Relaxed crystal structures

La2Ni2O5 (C2/c), relaxed in r2SCAN:
{"group": "C2/c", "cell": {"a": 7.813, "b": 7.752, "c": 7.505, "beta": 94.13}, "sites": [["La", "8f", 0.2487, 0.2404, 0.2496], ["Ni", "4a", 0, 0, 0], ["Ni", "4b", 0, 0.5, 0], ["O", "4e", 0, 0.5537, 0.25], ["O", "8f", 0.0302, 0.2342, 0.4572], ["O", "8f", 0.233, 0.0344, 0.9788]]}

LaBiNi2O6 (R3), relaxed in r2SCAN:
{"group": "R3", "cell": {"a": 5.484, "c": 13.015}, "sites": [["La", "3a", 0, 0, 0.26], ["Bi", "3a", 0, 0, 0.7765], ["Ni", "3a", 0, 0, 0.0081], ["Ni", "3a", 0, 0, 0.5088], ["O", "9b", 0.5706, 0.0256, 0.2508], ["O", "9b", 0.4307, -0.0106, 0.7556]]}

La2Ni2O5 (P4/mmm), relaxed in r2SCAN:
{"group": "P4/mmm", "cell": {"a": 3.934, "c": 7.189}, "sites": [["La", "1a", 0, 0, 0], ["La", "1b", 0, 0, 0.5], ["Ni", "2h", 0.5, 0.5, 0.2653], ["O", "1c", 0.5, 0.5, 0], ["O", "4i", 0, 0.5, 0.2785]]}

La2Ni2O5 (Pbam), relaxed in r2SCAN:
{"group": "Pbam", "cell": {"a": 5.447, "b": 10.393, "c": 3.946}, "sites": [["La", "4g", 0.3042, 0.3668, 0], ["Ni", "4h", 0.2868, 0.1197, 0.5], ["O", "2b", 0, 0, 0.5], ["O", "4g", 0.2975, 0.1049, 0], ["O", "4h", 0.0922, 0.2803, 0.5]]}

LaAcNiO4 (I4mm), relaxed in r2SCAN:
{"group": "I4mm", "cell": {"a": 3.9, "c": 12.874}, "sites": [["La", "2a", 0, 0, 0.366], ["Ac", "2a", 0, 0, 0.6376], ["Ni", "2a", 0, 0, -0.0082], ["O", "4b", 0, 0.5, 0.9968], ["O", "2a", 0, 0, 0.1807], ["O", "2a", 0, 0, 0.828]]}

LaAcNiO4 (Cmc21), relaxed in r2SCAN:
{"group": "Cmc2_1", "cell": {"a": 5.314, "b": 14.255, "c": 5.491}, "sites": [["La", "4a", 0, 0.432, 0.006], ["Ac", "4a", 0, 0.7283, 1.0223], ["Ni", "4a", 0, 0.0078, -0.1221], ["O", "8b", 0.2534, 0.0621, 0.1409], ["O", "4a", 0, 0.269, 1.0655], ["O", "4a", 0, 0.8895, 0.1183]]}

LaAcNiO4 (Cmc21), relaxed in r2SCAN:
{"group": "Cmc2_1", "cell": {"a": 5.499, "b": 12.819, "c": 5.588}, "sites": [["La", "4a", 0, 0.6152, 0.006], ["Ac", "4a", 0, 0.8871, 0.9884], ["Ni", "4a", 0, 0.2457, -0.0062], ["O", "8b", 0.2472, 0.2576, 0.246], ["O", "4a", 0, 0.4318, 0.9427], ["O", "4a", 0, 0.0792, 0.0155]]}

LaYNiO4 (Cmc21), relaxed in r2SCAN:
{"group": "Cmc2_1", "cell": {"a": 5.337, "b": 12.037, "c": 5.619}, "sites": [["Y", "4a", 0, 0.6134, 0.015], ["La", "4a", 0, 0.8884, 0.9842], ["Ni", "4a", 0, 0.2471, 1.0012], ["O", "8b", 0.2439, 0.2718, 0.2564], ["O", "4a", 0, 0.4398, 0.8988], ["O", "4a", 0, 0.0766, 0.0536]]}
